Trigonal CaCu4P2 from first principles

CaCu4P2 was derived from BaCu4P2 (R-3m; itself a constructed crystal) by replacing Ba by Ca.

The geometry is from r2SCAN (500 eV cutoff) under symmetry constraints. Values from the hybrid HSE06, PBEsol and the machine-learned potential MACE-MPA-0 follow a separate relaxation.

Computing times, on virtual CPUs of a shared AMD EPYC server
Method | k-points | One run
r2SCAN | 10×10×10 | 82 s on 1 CPU
PBEsol | 10×10×10 | 48 s on 1 CPU
r2SCAN+SOC | 10×10×10 | 1.9 min on 2 CPUs
HSE06 | 8×8×8 | 80 s on 8 CPUs
MACE-MPA-0 | n/a | under 1 s on 1 CPU
One run is the wall time to compute the 7-atom cell from scratch, at fixed geometry with those k-points, plus any analysis of its bands, orbitals and charges, which differs between methods.

The formation energy's elemental references include orthorhombic P. HSE06 tends to make a metal's bands too wide and its moments too large, so a GGA is often nearer to measurement. The density of states is a broadened average over interpolated bands, and can be 20% or more from the value at the Fermi level itself.

The crystal is trigonal (R-3m). Its primitive cell in fractional coordinates:
a, b, c = 3.993, 3.993, 7.806 Å; α, β, γ = 104.82°, 104.82°, 60°
P 0.2492 0.2492 0.7475
P 0.7508 0.7508 0.2525
Cu 0.1444 0.1444 0.4333
Cu 0.8556 0.8556 0.5667
Cu 0.431 0.431 0.2931
Cu 0.569 0.569 0.7069
Ca 0 0 0

Formation energy (eV/atom): r2SCAN gives −0.477, HSE06 gives −0.500, PBEsol gives −0.452, MACE-MPA-0 gives −0.417
Volume per atom (Å³): r2SCAN gives 14.71, HSE06 gives 15.06, PBEsol gives 14.35, MACE-MPA-0 gives 14.95
Bulk modulus (GPa): PBEsol gives 105, MACE-MPA-0 gives 98
Density of states at E_F (states/eV per atom): r2SCAN gives 0.18, HSE06 gives 0.11, PBEsol gives 0.21
Shear modulus (GPa): PBEsol gives 36, MACE-MPA-0 gives 37
Debye temperature from elasticity (K): PBEsol gives 340, MACE-MPA-0 gives 346
Highest phonon at Γ (cm⁻¹): r2SCAN gives 290, PBEsol gives 290, MACE-MPA-0 gives 270

It has no band gap in r2SCAN. It has none in HSE06 either.

At 0 K, r2SCAN finds no imaginary vibration at the zone centre, though MACE-MPA-0 finds it unstable, with imaginary vibration in a supercell of 28 atoms (down to 25i cm⁻¹).